Relaxed structures: C2/m TaAs2(10-1) on P-3m1 BaMg2Bi2(0001)

3 cells of TaAs2(10-1) on 4 of BaMg2Bi2(0001), with [101] along [1-100]; the film is strained by −3.2% and −4.9% in the plane and +2.2% along its normal. The learned potential PET-MAD placed the film on the substrate, for up to three pairs of terminations. DFT then relaxed up to 6 Å on each side of the interface, with the rest of the substrate held and the rest of the film rigid, and the same atoms of each slab alone.

The strained slab of C2/m TaAs2(10-1) alone (48 As and 24 Ta atoms), relaxed in r2SCAN+rVV10:
72
Lattice="0 8.4186 0 -9.721 0 0 0 0 28" pbc="T T F"
As -6.954 3.033 6.976
As -3.714 3.033 6.976
As -0.473 3.033 6.976
As -6.954 7.811 7.451
As -3.714 7.811 7.451
As -0.473 7.811 7.451
Ta -8.574 1.274 8.223
Ta -5.334 1.274 8.223
Ta -2.093 1.274 8.223
Ta -8.574 4.151 8.766
Ta -5.334 4.151 8.766
Ta -2.093 4.151 8.766
As -6.954 6.158 9.197
As -3.713 6.158 9.197
As -0.473 6.158 9.197
As -6.954 2.461 9.981
As -3.714 2.461 9.981
As -0.473 2.461 9.981
As -8.572 0.133 10.66
As -5.332 0.133 10.66
As -2.092 0.133 10.66
As -8.572 4.906 11.305
As -5.332 4.906 11.305
As -2.092 4.906 11.305
Ta -6.952 6.839 11.846
Ta -3.712 6.839 11.846
Ta -0.471 6.839 11.846
Ta -6.953 1.306 12.434
Ta -3.712 1.306 12.434
Ta -0.472 1.306 12.434
As -8.572 3.249 13.001
As -5.331 3.249 13.001
As -2.091 3.249 13.001
As -8.571 8.013 13.665
As -5.331 8.013 13.665
As -2.091 8.013 13.665
As -6.951 5.71 14.333
As -3.711 5.71 14.333
As -0.471 5.71 14.333
As -6.951 2.058 14.994
As -3.711 2.058 14.994
As -0.471 2.058 14.994
Ta -8.572 4.001 15.562
Ta -5.332 4.001 15.562
Ta -2.091 4.001 15.562
Ta -8.575 6.876 16.159
Ta -5.335 6.876 16.159
Ta -2.095 6.876 16.159
As -6.954 0.401 16.694
As -3.713 0.401 16.694
As -0.473 0.401 16.694
As -6.952 5.164 17.378
As -3.712 5.164 17.378
As -0.472 5.164 17.378
As -8.572 2.898 17.995
As -5.331 2.898 17.995
As -2.091 2.898 17.995
As -8.567 7.589 18.818
As -5.327 7.589 18.818
As -2.086 7.589 18.818
Ta -6.951 1.209 19.197
Ta -3.71 1.209 19.197
Ta -0.47 1.209 19.197
Ta -6.954 4.039 19.8
Ta -3.714 4.039 19.8
Ta -0.473 4.039 19.8
As -8.57 5.949 20.586
As -5.33 5.949 20.586
As -2.09 5.949 20.586
As -8.567 2.266 21.046
As -5.327 2.266 21.046
As -2.087 2.266 21.046
